Relaxed structures from a DFT study of Cu at the Σ5 (310)[001] symmetric tilt grain boundary in fcc Al

They can include metastable forms and reference structures, such as a clean host or a free molecule. Learned potentials proposed many of the starting structures, and made any amorphous part.

A slab (Al175), relaxed in r2SCAN with the first 24 atoms held:
175
Lattice="7.9893 6.3161 0 -7.9893 6.3161 0 0 0 40.44" pbc="T T F"
Al -0.998 3.526 19.047
Al 2.997 3.526 19.047
Al -0.998 9.842 19.047
Al 2.997 9.842 19.047
Al -2.995 5.48 19.573
Al 0.999 5.48 19.573
Al 4.994 5.48 19.573
Al 0.999 11.796 19.573
Al -2.995 2.933 20.843
Al 0.999 2.933 20.843
Al -2.995 9.249 20.843
Al 0.999 9.249 20.843
Al -0.998 0.877 21.005
Al -4.993 7.193 21.005
Al -0.998 7.193 21.005
Al 2.997 7.193 21.005
Al -2.995 5.361 22.151
Al 0.999 5.361 22.151
Al 4.994 5.361 22.151
Al 0.999 11.678 22.151
Al -0.998 3.425 22.66
Al 2.997 3.425 22.66
Al -0.998 9.741 22.66
Al 2.997 9.741 22.66
Al -0.992 3.567 6.562
Al 3.003 3.567 6.56
Al -0.993 9.882 6.562
Al 3.003 9.882 6.561
Al -2.989 5.397 7.04
Al 1.006 5.396 7.039
Al 5.001 5.396 7.039
Al 1.006 11.71 7.042
Al -0.991 1.017 7.598
Al -4.985 7.334 7.597
Al -0.991 7.332 7.598
Al 3.004 7.333 7.595
Al -2.988 2.887 8.355
Al 1.007 2.886 8.355
Al -2.989 9.201 8.356
Al 1.006 9.201 8.355
Al -4.989 4.798 9.002
Al -0.994 4.798 9.002
Al 3.001 4.797 9.001
Al -0.995 11.113 9.002
Al -6.985 6.681 9.563
Al -2.99 6.681 9.563
Al 1.006 6.681 9.562
Al 5 6.682 9.562
Al -0.993 2.228 10.221
Al -4.987 8.544 10.222
Al -0.993 8.544 10.222
Al 3.002 8.544 10.22
Al -2.991 4.117 10.87
Al 1.004 4.118 10.87
Al 4.998 4.118 10.87
Al 1.004 10.434 10.87
Al -4.985 6.025 11.488
Al -0.991 6.024 11.488
Al 3.004 6.024 11.487
Al 6.998 6.025 11.488
Al 1.004 1.596 12.111
Al -2.99 7.912 12.111
Al 1.004 7.912 12.11
Al 4.999 7.912 12.109
Al -0.993 3.503 12.752
Al 3.002 3.502 12.752
Al -0.993 9.819 12.752
Al 3.002 9.817 12.751
Al -2.992 5.417 13.377
Al 1.002 5.416 13.377
Al 4.997 5.417 13.377
Al 1.003 11.734 13.377
Al -0.998 0.995 14.018
Al -4.992 7.311 14.02
Al -0.998 7.311 14.02
Al 2.997 7.311 14.017
Al -2.993 2.892 14.641
Al 1.001 2.892 14.642
Al -2.994 9.208 14.643
Al 1.001 9.208 14.642
Al -4.989 4.796 15.268
Al -0.994 4.796 15.269
Al 3.001 4.797 15.267
Al -0.995 11.113 15.268
Al -6.987 6.692 15.903
Al -2.991 6.693 15.903
Al 1.004 6.692 15.902
Al 4.997 6.691 15.902
Al -0.996 2.263 16.553
Al -4.99 8.579 16.553
Al -0.996 8.579 16.552
Al 3 8.579 16.552
Al -2.992 4.155 17.124
Al 1.003 4.155 17.125
Al 4.998 4.156 17.125
Al 1.002 10.472 17.125
Al -4.992 6.081 17.802
Al -0.996 6.081 17.803
Al 2.998 6.079 17.801
Al 6.992 6.08 17.802
Al 0.998 1.625 18.453
Al -2.996 7.942 18.451
Al 1 7.941 18.451
Al 4.992 7.941 18.453
Al 1.002 1.539 23.237
Al -2.995 7.853 23.235
Al 0.999 7.854 23.236
Al 4.996 7.854 23.228
Al -4.992 5.985 23.889
Al -0.997 5.986 23.886
Al 2.998 5.989 23.888
Al 6.994 5.988 23.888
Al -2.996 4.05 24.576
Al 0.998 4.05 24.576
Al 4.994 4.052 24.575
Al 1.001 10.368 24.572
Al -0.998 2.17 25.157
Al -4.989 8.484 25.164
Al -0.999 8.478 25.161
Al 2.996 8.484 25.158
Al -6.989 6.592 25.796
Al -2.997 6.588 25.791
Al 0.995 6.589 25.794
Al 4.992 6.596 25.787
Al -4.994 4.69 26.43
Al -1.005 4.691 26.427
Al 2.99 4.693 26.418
Al -0.996 11.012 26.424
Al -2.996 2.787 27.064
Al 0.994 2.789 27.06
Al -2.995 9.095 27.068
Al 1.003 9.105 27.065
Al -0.993 0.879 27.683
Al -4.991 7.186 27.687
Al -0.998 7.189 27.689
Al 2.995 7.197 27.685
Al 0.979 5.293 28.346
Al 4.994 5.302 28.311
Al 1.021 11.606 28.347
Al -2.994 5.291 28.353
Al 2.995 3.407 28.928
Al -0.988 9.723 28.922
Al -0.997 3.406 28.958
Al 3.001 9.723 28.954
Al 0.999 1.481 29.562
Al -2.996 7.812 29.576
Al 1.001 7.801 29.559
Al 4.994 7.823 29.58
Al 2.999 5.917 30.21
Al 6.987 5.916 30.21
Al -4.938 5.942 30.302
Al -1.052 5.939 30.301
Al 4.991 4.07 30.846
Al 1.006 4.049 30.887
Al -2.997 4.076 30.921
Al 0.992 10.363 30.883
Al -0.993 2.147 31.437
Al -4.991 8.504 31.396
Al -1.005 8.504 31.396
Al 2.989 8.463 31.435
Al -6.998 6.564 32.076
Al 1.01 6.561 32.074
Al 4.996 6.576 32.088
Al -5.03 4.606 32.842
Al -0.96 4.601 32.843
Al 3.006 4.701 32.854
Al -1.011 11.016 32.859
Al -2.996 9.065 33.285
Al -2.997 2.745 33.406
Al 1.07 2.701 33.406
Al 0.923 9.015 33.411
Al -4.838 7.147 33.695
Al -1.161 7.139 33.685
Al -0.991 0.938 33.886
Al 2.985 7.257 33.888

A slab (Al175Cu), relaxed in r2SCAN with the first 24 atoms held:
176
Lattice="7.9893 6.3161 0 -7.9893 6.3161 0 0 0 40.44" pbc="T T F"
Al -0.998 3.526 19.047
Al 2.997 3.526 19.047
Al -0.998 9.842 19.047
Al 2.997 9.842 19.047
Al -2.995 5.48 19.573
Al 0.999 5.48 19.573
Al 4.994 5.48 19.573
Al 0.999 11.796 19.573
Al -2.995 2.933 20.843
Al 0.999 2.933 20.843
Al -2.995 9.249 20.843
Al 0.999 9.249 20.843
Al -0.998 0.877 21.005
Al -4.992 7.193 21.005
Al -0.998 7.193 21.005
Al 2.997 7.193 21.005
Al -2.995 5.362 22.151
Al 0.999 5.362 22.151
Al 4.994 5.362 22.151
Al 0.999 11.678 22.151
Al -0.998 3.425 22.66
Al 2.997 3.425 22.66
Al -0.998 9.741 22.66
Al 2.997 9.741 22.66
Al -0.991 3.567 6.561
Al 3.004 3.567 6.562
Al -0.992 9.882 6.561
Al 3.003 9.883 6.561
Al -2.988 5.396 7.04
Al 1.007 5.397 7.04
Al 5.002 5.396 7.04
Al 1.007 11.713 7.041
Al -0.99 1.017 7.596
Al -4.985 7.333 7.597
Al -0.99 7.333 7.597
Al 3.004 7.333 7.597
Al -2.987 2.886 8.355
Al 1.007 2.886 8.355
Al -2.987 9.202 8.355
Al 1.007 9.202 8.355
Al -4.988 4.798 9.002
Al -0.994 4.798 9.002
Al 3.001 4.798 9.002
Al -0.994 11.114 9.002
Al -6.984 6.681 9.563
Al -2.989 6.681 9.563
Al 1.005 6.681 9.563
Al 5.001 6.681 9.562
Al -0.993 2.228 10.221
Al -4.987 8.544 10.221
Al -0.992 8.544 10.222
Al 3.002 8.544 10.222
Al -2.99 4.118 10.87
Al 1.004 4.118 10.87
Al 4.999 4.118 10.87
Al 1.004 10.434 10.87
Al -4.985 6.024 11.488
Al -0.99 6.024 11.488
Al 3.004 6.024 11.488
Al 6.999 6.025 11.488
Al 1.004 1.596 12.11
Al -2.99 7.912 12.111
Al 1.004 7.912 12.11
Al 4.999 7.912 12.11
Al -0.993 3.502 12.751
Al 3.002 3.502 12.752
Al -0.993 9.819 12.752
Al 3.002 9.818 12.752
Al -2.992 5.417 13.378
Al 1.002 5.417 13.377
Al 4.998 5.417 13.377
Al 1.002 11.733 13.377
Al -0.998 0.995 14.018
Al -4.993 7.311 14.019
Al -0.998 7.311 14.019
Al 2.997 7.311 14.019
Al -2.994 2.892 14.643
Al 1.001 2.892 14.643
Al -2.994 9.208 14.642
Al 1.001 9.208 14.643
Al -4.989 4.797 15.268
Al -0.994 4.796 15.268
Al 3.001 4.797 15.268
Al -0.994 11.113 15.268
Al -6.986 6.691 15.903
Al -2.991 6.692 15.902
Al 1.003 6.692 15.903
Al 4.998 6.692 15.903
Al -0.996 2.263 16.552
Al -4.99 8.58 16.552
Al -0.995 8.579 16.553
Al 2.999 8.579 16.552
Al -2.993 4.156 17.125
Al 1.003 4.156 17.125
Al 4.997 4.156 17.125
Al 1.003 10.472 17.126
Al -4.991 6.08 17.802
Al -0.997 6.08 17.802
Al 2.998 6.08 17.802
Al 6.993 6.08 17.802
Al 0.998 1.625 18.453
Al -2.996 7.941 18.452
Al 0.999 7.941 18.453
Al 4.993 7.941 18.453
Al 1.001 1.538 23.235
Al -2.995 7.855 23.233
Al 1.002 7.856 23.232
Al 4.995 7.856 23.235
Al -4.992 5.988 23.89
Al -0.996 5.987 23.888
Al 2.999 5.988 23.89
Al 6.994 5.986 23.895
Al -2.996 4.05 24.572
Al 1.001 4.051 24.573
Al 4.994 4.054 24.576
Al 1.001 10.369 24.576
Al -0.997 2.168 25.16
Al -4.989 8.487 25.161
Al -0.997 8.485 25.155
Al 2.995 8.486 25.16
Al -6.988 6.595 25.796
Al -2.999 6.592 25.786
Al 1 6.593 25.787
Al 4.99 6.594 25.794
Al -5 4.691 26.431
Al -1.001 4.692 26.423
Al 2.998 4.692 26.429
Al -1 11.01 26.43
Al -2.999 2.795 27.065
Al 1.002 2.794 27.065
Al -2.987 9.101 27.072
Al 0.991 9.101 27.072
Al -0.996 0.884 27.684
Al -4.988 7.197 27.69
Al -0.997 7.191 27.672
Al 2.995 7.197 27.689
Al -2.993 5.307 28.331
Al 0.997 5.306 28.331
Al 5.002 5.29 28.337
Al 0.995 11.606 28.337
Al -0.994 3.415 28.951
Al 3.009 3.408 28.952
Al -0.995 9.704 28.973
Al 2.995 9.726 28.952
Al 1.001 1.502 29.57
Al -2.973 7.827 29.579
Al 0.979 7.827 29.582
Al 4.995 7.82 29.569
Al -4.99 5.932 30.218
Al 2.995 5.932 30.221
Al 6.991 5.939 30.213
Al -0.996 5.962 30.224
Al 5.038 4.031 30.882
Al -2.988 4.078 30.879
Al 0.991 4.077 30.878
Al 0.959 10.346 30.88
Cu -0.995 8.457 31.306
Al -0.998 2.187 31.441
Al -5.003 8.504 31.435
Al 3.008 8.504 31.435
Al -6.992 6.576 32.076
Al -2.971 6.625 32.062
Al 0.983 6.625 32.062
Al 5.004 6.574 32.078
Al -4.993 4.713 32.831
Al 2.995 4.714 32.827
Al -0.996 10.988 32.831
Al -0.997 4.723 32.852
Al -2.991 2.773 33.402
Al 0.999 2.773 33.401
Al -2.962 9.088 33.365
Al 0.968 9.089 33.369
Al -0.997 7.307 33.783
Al -0.996 0.931 33.871
Al -4.988 7.268 33.871
Al 2.994 7.268 33.869

A slab (Al175), relaxed in r2SCAN with the first 24 atoms held:
175
Lattice="7.9893 6.3161 0 -7.9893 6.3161 0 0 0 40.44" pbc="T T F"
Al -0.998 3.526 19.047
Al 2.997 3.526 19.047
Al -0.998 9.842 19.047
Al 2.997 9.842 19.047
Al -2.995 5.48 19.573
Al 0.999 5.48 19.573
Al 4.994 5.48 19.573
Al 0.999 11.796 19.573
Al -2.995 2.933 20.843
Al 0.999 2.933 20.843
Al -2.995 9.249 20.843
Al 0.999 9.249 20.843
Al -0.998 0.877 21.005
Al -4.993 7.193 21.005
Al -0.998 7.193 21.005
Al 2.997 7.193 21.005
Al -2.995 5.361 22.151
Al 0.999 5.361 22.151
Al 4.994 5.361 22.151
Al 0.999 11.678 22.151
Al -0.998 3.425 22.66
Al 2.997 3.425 22.66
Al -0.998 9.741 22.66
Al 2.997 9.741 22.66
Al -0.991 3.567 6.559
Al 3.002 3.567 6.563
Al -0.992 9.882 6.561
Al 3.002 9.882 6.562
Al -2.987 5.396 7.04
Al 1.004 5.396 7.039
Al 5.002 5.396 7.04
Al 1.007 11.712 7.04
Al -0.991 1.017 7.595
Al -4.987 7.333 7.598
Al -0.991 7.333 7.597
Al 3.003 7.333 7.597
Al -2.988 2.886 8.354
Al 1.005 2.886 8.355
Al -2.988 9.202 8.356
Al 1.006 9.202 8.356
Al -4.989 4.798 9.002
Al -0.994 4.797 9.002
Al 3.001 4.798 9.002
Al -0.994 11.113 9.001
Al -6.985 6.681 9.562
Al -2.989 6.681 9.562
Al 1.004 6.681 9.562
Al 5.001 6.682 9.561
Al -0.993 2.228 10.22
Al -4.988 8.544 10.221
Al -0.993 8.544 10.222
Al 3.002 8.545 10.221
Al -2.991 4.117 10.869
Al 1.003 4.117 10.87
Al 4.998 4.118 10.87
Al 1.004 10.434 10.87
Al -4.986 6.025 11.488
Al -0.991 6.024 11.489
Al 3.004 6.024 11.487
Al 6.998 6.024 11.487
Al 1.003 1.595 12.11
Al -2.992 7.912 12.111
Al 1.003 7.912 12.111
Al 4.999 7.911 12.108
Al -0.993 3.501 12.752
Al 3.001 3.502 12.751
Al -0.993 9.819 12.752
Al 3.001 9.818 12.752
Al -2.993 5.417 13.377
Al 1.002 5.416 13.377
Al 4.997 5.417 13.377
Al 1.002 11.733 13.378
Al -0.999 0.994 14.019
Al -4.993 7.312 14.018
Al -0.998 7.311 14.02
Al 2.996 7.311 14.018
Al -2.994 2.892 14.642
Al 1 2.892 14.643
Al -2.995 9.209 14.642
Al 1.001 9.208 14.643
Al -4.989 4.796 15.268
Al -0.995 4.795 15.268
Al 3 4.796 15.267
Al -0.995 11.113 15.269
Al -6.987 6.692 15.903
Al -2.992 6.692 15.902
Al 1.004 6.691 15.902
Al 4.998 6.692 15.902
Al -0.995 2.263 16.553
Al -4.991 8.579 16.552
Al -0.996 8.579 16.552
Al 2.999 8.579 16.551
Al -2.992 4.155 17.124
Al 1.003 4.156 17.126
Al 4.997 4.156 17.125
Al 1.002 10.472 17.125
Al -4.992 6.08 17.802
Al -0.997 6.079 17.802
Al 2.998 6.08 17.802
Al 6.993 6.08 17.804
Al 0.998 1.625 18.453
Al -2.996 7.941 18.452
Al 0.998 7.941 18.451
Al 4.993 7.942 18.452
Al 1 1.538 23.232
Al -2.997 7.855 23.233
Al 1.004 7.854 23.233
Al 4.995 7.853 23.232
Al -4.992 5.987 23.888
Al -0.995 5.988 23.886
Al 2.998 5.987 23.888
Al 6.993 5.982 23.896
Al 1.001 4.049 24.573
Al -2.995 4.051 24.573
Al 4.998 4.05 24.576
Al 1 10.365 24.576
Al -0.996 2.165 25.153
Al -4.991 8.484 25.161
Al -0.997 8.482 25.155
Al 2.996 8.484 25.162
Al -6.989 6.593 25.791
Al -2.997 6.593 25.788
Al 1 6.593 25.789
Al 4.991 6.593 25.791
Al -4.994 4.692 26.418
Al -1.001 4.695 26.42
Al 2.994 4.693 26.422
Al -0.999 11.003 26.439
Al -2.993 2.786 27.058
Al 0.998 2.786 27.059
Al -2.988 9.1 27.069
Al 0.992 9.102 27.069
Al -0.996 0.873 27.686
Al -4.984 7.192 27.69
Al -0.996 7.197 27.684
Al 2.992 7.194 27.69
Al -2.995 5.294 28.326
Al 1.002 5.294 28.326
Al 4.99 5.292 28.329
Al 1.008 11.608 28.33
Al -0.994 3.402 28.935
Al 2.999 3.401 28.94
Al 3.002 9.719 28.939
Al -0.994 9.699 28.987
Al 0.995 1.493 29.569
Al -2.981 7.81 29.591
Al 0.99 7.81 29.589
Al 5 7.81 29.57
Al -4.971 5.933 30.233
Al -0.997 5.93 30.209
Al 2.977 5.934 30.236
Al 6.991 5.916 30.225
Al -3.001 4.054 30.86
Al 1.003 4.055 30.861
Al 4.991 4.066 30.862
Al 1.005 10.383 30.862
Al -0.996 2.171 31.43
Al -5.005 8.485 31.415
Al 3.007 8.486 31.416
Al -0.997 8.48 31.553
Al -6.982 6.572 32.093
Al -2.92 6.597 32.15
Al 0.933 6.594 32.145
Al 4.993 6.574 32.095
Al -4.952 4.736 32.832
Al -0.998 4.66 32.764
Al 2.961 4.735 32.831
Al -0.996 11.002 32.885
Al -3.049 9.142 33.331
Al 1.057 9.145 33.336
Al -3 2.769 33.399
Al 1.007 2.767 33.395
Al -0.997 0.943 33.877
Al -4.962 7.281 33.88
Al 2.967 7.282 33.878

A slab (Al175Cu), relaxed in r2SCAN with the first 24 atoms held:
176
Lattice="7.9893 6.3161 0 -7.9893 6.3161 0 0 0 40.44" pbc="T T F"
Al -0.998 3.526 19.047
Al 2.997 3.526 19.047
Al -0.998 9.842 19.047
Al 2.997 9.842 19.047
Al -2.995 5.48 19.573
Al 0.999 5.48 19.573
Al 4.994 5.48 19.573
Al 0.999 11.796 19.573
Al -2.995 2.933 20.843
Al 0.999 2.933 20.843
Al -2.995 9.249 20.843
Al 0.999 9.249 20.843
Al -0.998 0.877 21.005
Al -4.992 7.193 21.005
Al -0.998 7.193 21.005
Al 2.997 7.193 21.005
Al -2.995 5.362 22.151
Al 0.999 5.362 22.151
Al 4.994 5.362 22.151
Al 0.999 11.678 22.151
Al -0.998 3.425 22.66
Al 2.997 3.425 22.66
Al -0.998 9.741 22.66
Al 2.997 9.741 22.66
Al -0.992 3.569 6.559
Al 3.004 3.57 6.562
Al -0.991 9.885 6.561
Al 3.003 9.885 6.562
Al -2.987 5.399 7.039
Al 1.006 5.399 7.039
Al 5.003 5.4 7.04
Al 1.007 11.715 7.04
Al -0.991 1.02 7.595
Al -4.986 7.336 7.597
Al -0.99 7.335 7.596
Al 3.004 7.335 7.596
Al -2.987 2.888 8.354
Al 1.006 2.889 8.355
Al -2.987 9.204 8.355
Al 1.006 9.204 8.356
Al -4.988 4.8 9.002
Al -0.994 4.8 9.001
Al 3.001 4.8 9.002
Al -0.994 11.116 9.002
Al -6.985 6.684 9.563
Al -2.989 6.683 9.562
Al 1.005 6.684 9.563
Al 5.001 6.684 9.562
Al -0.993 2.23 10.22
Al -4.987 8.546 10.221
Al -0.992 8.546 10.222
Al 3.003 8.546 10.221
Al -2.99 4.119 10.869
Al 1.004 4.119 10.869
Al 4.999 4.12 10.87
Al 1.004 10.436 10.87
Al -4.985 6.026 11.488
Al -0.99 6.027 11.488
Al 3.004 6.026 11.488
Al 6.999 6.027 11.487
Al 1.004 1.597 12.11
Al -2.991 7.914 12.11
Al 1.004 7.914 12.11
Al 4.999 7.914 12.109
Al -0.993 3.504 12.751
Al 3.002 3.504 12.751
Al -0.993 9.82 12.752
Al 3.002 9.82 12.752
Al -2.992 5.418 13.377
Al 1.003 5.418 13.377
Al 4.997 5.419 13.377
Al 1.002 11.735 13.377
Al -0.998 0.996 14.018
Al -4.993 7.313 14.019
Al -0.998 7.312 14.02
Al 2.997 7.313 14.019
Al -2.993 2.893 14.641
Al 1.001 2.894 14.642
Al -2.994 9.21 14.642
Al 1.001 9.21 14.643
Al -4.989 4.798 15.268
Al -0.994 4.797 15.268
Al 3.001 4.798 15.267
Al -0.994 11.115 15.269
Al -6.987 6.693 15.903
Al -2.992 6.693 15.902
Al 1.004 6.693 15.902
Al 4.998 6.693 15.902
Al -0.996 2.264 16.552
Al -4.991 8.58 16.552
Al -0.996 8.58 16.552
Al 2.999 8.58 16.551
Al -2.992 4.156 17.124
Al 1.002 4.157 17.125
Al 4.997 4.158 17.125
Al 1.003 10.473 17.125
Al -4.992 6.081 17.803
Al -0.997 6.08 17.803
Al 2.998 6.081 17.802
Al 6.993 6.081 17.803
Al 0.997 1.625 18.453
Al -2.997 7.942 18.452
Al 0.999 7.942 18.451
Al 4.993 7.942 18.452
Al 1 1.54 23.233
Al -2.994 7.855 23.235
Al 1.002 7.855 23.234
Al 4.995 7.856 23.234
Al -4.991 5.987 23.892
Al -0.996 5.987 23.888
Al 2.999 5.987 23.89
Al 6.993 5.987 23.892
Al -2.996 4.051 24.575
Al 1.001 4.05 24.575
Al 4.995 4.053 24.574
Al 1.001 10.369 24.573
Al -0.997 2.169 25.162
Al -4.991 8.486 25.16
Al -0.997 8.485 25.158
Al 2.997 8.486 25.161
Al -6.991 6.596 25.793
Al -2.997 6.594 25.791
Al 0.999 6.594 25.791
Al 4.993 6.596 25.794
Al -4.998 4.693 26.426
Al -1.001 4.694 26.422
Al 2.997 4.693 26.427
Al -1 11.014 26.421
Al -2.997 2.791 27.067
Al 1.001 2.791 27.067
Al -2.995 9.106 27.067
Al 0.999 9.107 27.066
Al -0.996 0.881 27.694
Al -4.991 7.195 27.689
Al -0.996 7.199 27.682
Al 2.999 7.196 27.688
Al -2.997 5.295 28.327
Al 1.003 5.293 28.328
Al 4.994 5.297 28.336
Al 1.003 11.613 28.336
Al -0.993 3.406 28.947
Al -0.992 9.726 28.937
Al 3.006 3.403 28.962
Al 2.997 9.721 28.961
Al 1.001 1.504 29.582
Al -3.001 7.808 29.572
Al 1.009 7.809 29.572
Al 4.995 7.822 29.582
Al -4.997 5.923 30.226
Al -0.997 5.924 30.207
Al 3.002 5.925 30.228
Al 6.991 5.937 30.226
Al -3.002 4.06 30.881
Al 1.006 4.06 30.881
Al 5.004 4.065 30.902
Al 0.992 10.381 30.901
Al -0.997 2.196 31.45
Al -0.998 8.52 31.375
Al -4.977 8.492 31.459
Al 2.981 8.492 31.459
Al -6.99 6.598 32.093
Al -3.009 6.552 32.108
Al 1.02 6.551 32.109
Al 5.002 6.599 32.094
Al -0.998 4.715 32.849
Al -5.031 4.697 32.869
Al 3.037 4.697 32.867
Al -0.996 11.052 32.863
Al -3.004 2.786 33.41
Al 1.012 2.785 33.409
Cu -0.996 7.196 33.388
Al -2.889 9.022 33.395
Al 0.894 9.021 33.399
Al -0.996 0.971 33.894
Al -4.986 7.273 33.902
Al 2.992 7.275 33.901

A slab (Al175), relaxed in r2SCAN with the first 24 atoms held:
175
Lattice="7.9893 6.3161 0 -7.9893 6.3161 0 0 0 40.44" pbc="T T F"
Al -0.998 3.526 19.047
Al 2.997 3.526 19.047
Al -0.998 9.842 19.047
Al 2.997 9.842 19.047
Al -2.995 5.48 19.573
Al 0.999 5.48 19.573
Al 4.994 5.48 19.573
Al 0.999 11.796 19.573
Al -2.995 2.933 20.843
Al 0.999 2.933 20.843
Al -2.995 9.249 20.843
Al 0.999 9.249 20.843
Al -0.998 0.877 21.005
Al -4.993 7.193 21.005
Al -0.998 7.193 21.005
Al 2.997 7.193 21.005
Al -2.995 5.361 22.151
Al 0.999 5.361 22.151
Al 4.994 5.361 22.151
Al 0.999 11.678 22.151
Al -0.998 3.425 22.66
Al 2.997 3.425 22.66
Al -0.998 9.741 22.66
Al 2.997 9.741 22.66
Al -0.991 3.569 6.558
Al 3.002 3.569 6.562
Al -0.991 9.885 6.56
Al 3.003 9.884 6.561
Al -2.987 5.398 7.039
Al 1.005 5.398 7.038
Al 5.002 5.398 7.039
Al 1.007 11.714 7.039
Al -0.991 1.019 7.595
Al -4.986 7.335 7.597
Al -0.991 7.335 7.596
Al 3.004 7.335 7.596
Al -2.987 2.888 8.353
Al 1.006 2.888 8.354
Al -2.988 9.204 8.355
Al 1.006 9.204 8.354
Al -4.989 4.799 9.001
Al -0.994 4.799 9.001
Al 3.001 4.8 9.001
Al -0.994 11.115 9.001
Al -6.985 6.683 9.562
Al -2.989 6.682 9.562
Al 1.004 6.683 9.561
Al 5.001 6.683 9.56
Al -0.993 2.229 10.22
Al -4.987 8.546 10.22
Al -0.992 8.545 10.221
Al 3.002 8.546 10.22
Al -2.991 4.118 10.868
Al 1.004 4.118 10.869
Al 4.998 4.119 10.869
Al 1.004 10.435 10.869
Al -4.986 6.026 11.487
Al -0.991 6.025 11.488
Al 3.004 6.025 11.487
Al 6.998 6.025 11.486
Al 1.004 1.596 12.109
Al -2.991 7.913 12.11
Al 1.003 7.913 12.11
Al 4.999 7.912 12.108
Al -0.993 3.502 12.751
Al 3.002 3.503 12.75
Al -0.993 9.819 12.751
Al 3.001 9.819 12.751
Al -2.993 5.417 13.376
Al 1.002 5.417 13.376
Al 4.997 5.418 13.376
Al 1.002 11.734 13.377
Al -0.999 0.995 14.018
Al -4.993 7.312 14.018
Al -0.998 7.311 14.019
Al 2.997 7.311 14.017
Al -2.994 2.892 14.641
Al 1.001 2.892 14.642
Al -2.995 9.209 14.642
Al 1.001 9.208 14.643
Al -4.989 4.797 15.268
Al -0.995 4.796 15.268
Al 3 4.797 15.266
Al -0.995 11.113 15.268
Al -6.987 6.692 15.902
Al -2.992 6.692 15.901
Al 1.004 6.692 15.901
Al 4.998 6.693 15.902
Al -0.995 2.263 16.553
Al -4.991 8.58 16.552
Al -0.996 8.579 16.552
Al 2.999 8.58 16.551
Al -2.992 4.156 17.124
Al 1.003 4.157 17.125
Al 4.997 4.157 17.125
Al 1.002 10.472 17.125
Al -4.992 6.081 17.802
Al -0.997 6.08 17.802
Al 2.998 6.081 17.802
Al 6.993 6.08 17.803
Al 0.998 1.625 18.452
Al -2.996 7.942 18.452
Al 0.998 7.942 18.451
Al 4.993 7.942 18.452
Al 1 1.538 23.232
Al -2.997 7.855 23.234
Al 1.004 7.854 23.233
Al 4.995 7.853 23.232
Al -4.992 5.987 23.889
Al -0.995 5.988 23.886
Al 2.998 5.987 23.888
Al 6.993 5.981 23.896
Al 1.001 4.049 24.573
Al 4.998 4.05 24.576
Al -2.995 4.051 24.573
Al 1 10.365 24.576
Al -0.996 2.165 25.153
Al -4.991 8.483 25.161
Al -0.997 8.482 25.155
Al 2.996 8.484 25.163
Al -6.989 6.593 25.792
Al -2.997 6.593 25.789
Al 1 6.593 25.789
Al 4.991 6.593 25.792
Al -4.994 4.691 26.419
Al -1.001 4.695 26.42
Al 2.994 4.692 26.422
Al -0.999 11.003 26.439
Al -2.993 2.785 27.058
Al 0.998 2.785 27.059
Al -2.989 9.1 27.069
Al 0.992 9.101 27.07
Al -0.996 0.872 27.687
Al -4.984 7.191 27.691
Al -0.996 7.197 27.685
Al 2.991 7.193 27.691
Al -2.995 5.293 28.327
Al 1.002 5.293 28.327
Al 4.99 5.292 28.33
Al 1.008 11.607 28.331
Al -0.994 3.402 28.936
Al 2.999 3.401 28.941
Al 3.003 9.719 28.94
Al -0.994 9.698 28.987
Al 0.996 1.493 29.57
Al -2.981 7.81 29.591
Al 0.989 7.81 29.59
Al 5 7.809 29.571
Al -4.971 5.932 30.234
Al -0.997 5.93 30.21
Al 2.977 5.933 30.237
Al 6.991 5.916 30.226
Al -3 4.054 30.861
Al 1.003 4.055 30.862
Al 4.991 4.066 30.864
Al 1.005 10.382 30.864
Al -0.996 2.17 31.43
Al -5.005 8.485 31.416
Al 3.007 8.486 31.417
Al -0.997 8.48 31.552
Al -6.982 6.571 32.094
Al 0.933 6.595 32.145
Al 4.993 6.573 32.095
Al -2.92 6.597 32.15
Al -4.95 4.736 32.833
Al -0.999 4.66 32.764
Al 2.959 4.735 32.832
Al -0.996 11.002 32.887
Al -3.048 9.14 33.332
Al 1.056 9.143 33.337
Al -2.999 2.769 33.4
Al 1.006 2.768 33.397
Al -0.997 0.944 33.878
Al -4.963 7.281 33.88
Al 2.968 7.282 33.878
